Relaxed surfaces of YMg4Ga2 (P42/mnm)

Miller indices refer to the conventional cell with roughly a = 8.4 Å, c = 4.2 Å. A slab's termination, or an adsorbate's site, needn't be the most stable one. Unless it was free, the lattice is the bulk crystal's, which may come from another functional.

A (211) slab with N added as an adsorbate (12 Ga, 24 Mg, 1 N and 6 Y atoms), relaxed in RPBE with the first 25 atoms held:
43
Lattice="9.5745 0 0 -3.9939 11.5359 0 0 0 23.0983" pbc="T T F"
Mg 2.409 11.033 6.175
Mg 3.934 8.34 6.656
Ga 5.035 1.712 6.778
Mg 2.732 3.18 6.974
Ga 0.665 1.454 7.308
Mg 2.117 6.165 7.401
Mg -0.149 4.174 7.457
Mg -0.94 7.191 7.513
Ga 1.347 8.852 7.61
Y -1.081 10.997 7.682
Y 5.533 5.107 7.925
Mg 7.466 2.022 8.041
Mg 4.947 10.769 8.125
Ga 6.195 8.215 8.152
Mg 1.925 11.089 9.299
Mg 4.249 2.199 9.396
Ga 2.999 4.645 9.616
Ga 7.808 4.248 9.824
Mg 0.538 5.809 10.158
Mg 0.086 8.852 10.16
Y 0.793 2.102 10.299
Y 3.584 7.87 10.299
Mg 7.082 6.889 10.438
Mg -2.946 9.931 10.441
Ga -0.641 11.492 10.774
Ga 4.22 11.169 10.9
Mg 5.225 4.623 11.227
Mg 6.895 1.998 11.277
Ga 0.811 7.263 12.518
Mg 2.234 4.758 12.555
Mg 4.033 2.059 12.674
Y -1.412 4.917 12.822
Y 1.778 10.372 12.827
Ga 5.631 6.851 12.879
Mg 1.65 0.048 13.082
Ga -0.443 1.927 13.117
Mg -1.583 8.518 13.102
Mg 5.043 9.527 13.111
Ga 6.577 2.418 14.108
Mg 3.131 7.656 14.066
N 3.279 9.738 14.208
Mg 4.93 4.617 14.33
Mg 7.876 0.038 14.865

A (211) slab with N added as an adsorbate (12 Ga, 24 Mg, 1 N and 6 Y atoms), relaxed in RPBE with the first 25 atoms held:
43
Lattice="9.5745 0 0 -3.9939 11.5359 0 0 0 23.0983" pbc="T T F"
Mg 2.409 11.033 6.175
Mg 3.934 8.34 6.656
Ga 5.035 1.712 6.778
Mg 2.732 3.18 6.974
Ga 0.665 1.454 7.308
Mg 2.117 6.165 7.401
Mg -0.149 4.174 7.457
Mg -0.94 7.191 7.513
Ga 1.347 8.852 7.61
Y -1.081 10.997 7.682
Y 5.533 5.107 7.925
Mg 7.466 2.022 8.041
Mg 4.947 10.769 8.125
Ga 6.195 8.215 8.152
Mg 1.925 11.089 9.299
Mg 4.249 2.199 9.396
Ga 2.999 4.645 9.616
Ga 7.808 4.248 9.824
Mg 0.538 5.809 10.158
Mg 0.086 8.852 10.16
Y 0.793 2.102 10.299
Y 3.584 7.87 10.299
Mg 7.082 6.889 10.438
Mg -2.946 9.931 10.441
Ga -0.641 11.492 10.774
Ga 4.298 11.298 10.865
Mg 6.854 2.028 11.203
Mg 5.242 4.686 11.34
Mg 2.203 4.751 12.418
Ga 1.053 7.409 12.451
N 2.974 8.563 12.457
Mg 3.763 2.062 12.624
Y 1.82 10.436 12.628
Y -1.283 4.552 12.949
Mg 4.977 9.372 12.966
Mg -1.349 8.544 13.055
Mg -2.268 11.453 13.15
Ga 6.164 6.729 13.222
Ga 0.989 2.587 13.367
Mg 8.478 0.903 13.584
Mg 3.472 7.03 13.78
Ga 6.203 2.334 13.88
Mg 4.84 4.512 14.458

A (211) slab (12 Ga, 24 Mg and 6 Y atoms), relaxed in RPBE with the first 25 atoms held:
42
Lattice="9.5745 0 0 -3.9939 11.5359 0 0 0 23.0983" pbc="T T F"
Mg 2.409 11.033 6.175
Mg 3.934 8.34 6.656
Ga 5.035 1.712 6.778
Mg 2.732 3.18 6.974
Ga 0.665 1.454 7.308
Mg 2.117 6.165 7.401
Mg -0.149 4.174 7.457
Mg -0.94 7.191 7.513
Ga 1.347 8.852 7.61
Y -1.081 10.997 7.682
Y 5.533 5.107 7.925
Mg 7.466 2.022 8.041
Mg 4.947 10.769 8.125
Ga 6.195 8.215 8.152
Mg 1.925 11.089 9.299
Mg 4.249 2.199 9.396
Ga 2.999 4.645 9.616
Ga 7.808 4.248 9.824
Mg 0.538 5.809 10.158
Mg 0.086 8.852 10.16
Y 0.793 2.102 10.299
Y 3.584 7.87 10.299
Mg 7.082 6.889 10.438
Mg -2.946 9.931 10.441
Ga -0.641 11.492 10.774
Ga 4.172 11.098 10.976
Mg 6.912 2.006 11.202
Mg 5.24 4.652 11.298
Ga 0.974 7.529 12.448
Mg 2.215 4.969 12.476
Mg 3.683 2.184 12.552
Y 1.633 10.64 12.679
Y -1.337 4.736 12.917
Ga 5.818 6.884 12.983
Mg 1.728 0.023 13.129
Mg -1.472 8.542 13.079
Mg 5.04 9.568 13.191
Ga 0.913 2.745 13.286
Mg 8.43 1.015 13.619
Ga 6.111 2.462 13.823
Mg 3.234 7.384 13.945
Mg 4.757 4.695 14.414

A (221) slab with N added as an adsorbate (12 Ga, 24 Mg, 1 N and 6 Y atoms), relaxed in RPBE with the first 26 atoms held:
43
Lattice="12.0458 0 0 6.0229 10.6186 0 0 0 22.1841" pbc="T T F"
Ga 6.023 8.268 6.575
Mg 1.532 0.04 6.877
Mg 10.514 0.04 6.877
Mg 3.436 2.578 6.852
Mg 8.609 2.578 6.852
Mg 8.732 7.841 6.89
Mg 15.36 7.841 6.89
Ga 9.239 5.153 7.129
Ga 14.852 5.153 7.129
Y 6.023 5.332 7.251
Mg 10.571 10.331 7.288
Mg 13.52 10.331 7.288
Ga 6.023 2.066 7.834
Y 12.046 7.1 8.645
Ga 12.046 1.51 8.88
Mg 10.596 3.908 9.253
Mg 13.496 3.908 9.253
Mg 8.656 6.38 9.518
Mg 15.435 6.38 9.518
Mg 2.634 1.007 9.61
Mg 9.412 1.007 9.61
Y 6.023 9.003 9.564
Ga 9.71 9.003 9.564
Ga 14.382 9.003 9.564
Mg 4.573 3.479 9.875
Mg 7.473 3.479 9.875
Ga 6.023 5.878 10.483
Y 6.023 0.291 10.567
Ga 12.046 5.303 11.278
Y 12.046 2.09 11.801
Mg 10.52 7.618 11.846
Mg 13.572 7.618 11.846
Ga 3.501 2.143 12.105
Ga 8.545 2.143 12.105
Mg 8.744 10.135 12.247
Mg 15.347 10.135 12.247
Mg 9.514 4.679 12.261
Mg 14.578 4.679 12.261
Mg 4.519 7.287 12.496
Mg 7.527 7.287 12.496
Ga 6.023 9.829 12.451
N 6.023 5.866 12.628
Y 6.023 3.789 12.839

A (221) slab with N added as an adsorbate (12 Ga, 24 Mg, 1 N and 6 Y atoms), relaxed in RPBE with the first 26 atoms held:
43
Lattice="12.0458 0 0 6.0229 10.6186 0 0 0 22.1841" pbc="T T F"
Ga 6.023 8.268 6.575
Mg 1.532 0.04 6.877
Mg 10.514 0.04 6.877
Mg 3.436 2.578 6.852
Mg 8.609 2.578 6.852
Mg 8.732 7.841 6.89
Mg 15.36 7.841 6.89
Ga 9.239 5.153 7.129
Ga 14.852 5.153 7.129
Y 6.023 5.332 7.251
Mg 10.571 10.331 7.288
Mg 13.52 10.331 7.288
Ga 6.023 2.066 7.834
Y 12.046 7.1 8.645
Ga 12.046 1.51 8.88
Mg 10.596 3.908 9.253
Mg 13.496 3.908 9.253
Mg 8.656 6.38 9.518
Mg 15.435 6.38 9.518
Mg 2.634 1.007 9.61
Mg 9.412 1.007 9.61
Y 6.023 9.003 9.564
Ga 9.71 9.003 9.564
Ga 14.382 9.003 9.564
Mg 4.573 3.479 9.875
Mg 7.473 3.479 9.875
Ga 6.013 5.84 10.449
Y 6.009 0.417 10.671
Ga 12.04 5.325 11.271
N 5.105 2.206 11.595
Y 12.087 2.043 11.811
Mg 13.5 7.695 11.845
Mg 10.508 7.662 11.865
Ga 8.727 2.228 12.089
Ga 3.161 2.194 12.2
Mg 8.584 10.054 12.17
Mg 15.306 10.17 12.262
Mg 9.504 4.776 12.356
Mg 14.534 4.855 12.443
Mg 7.497 7.235 12.436
Mg 4.459 7.276 12.403
Ga 5.93 9.706 12.557
Y 6.049 3.708 12.725
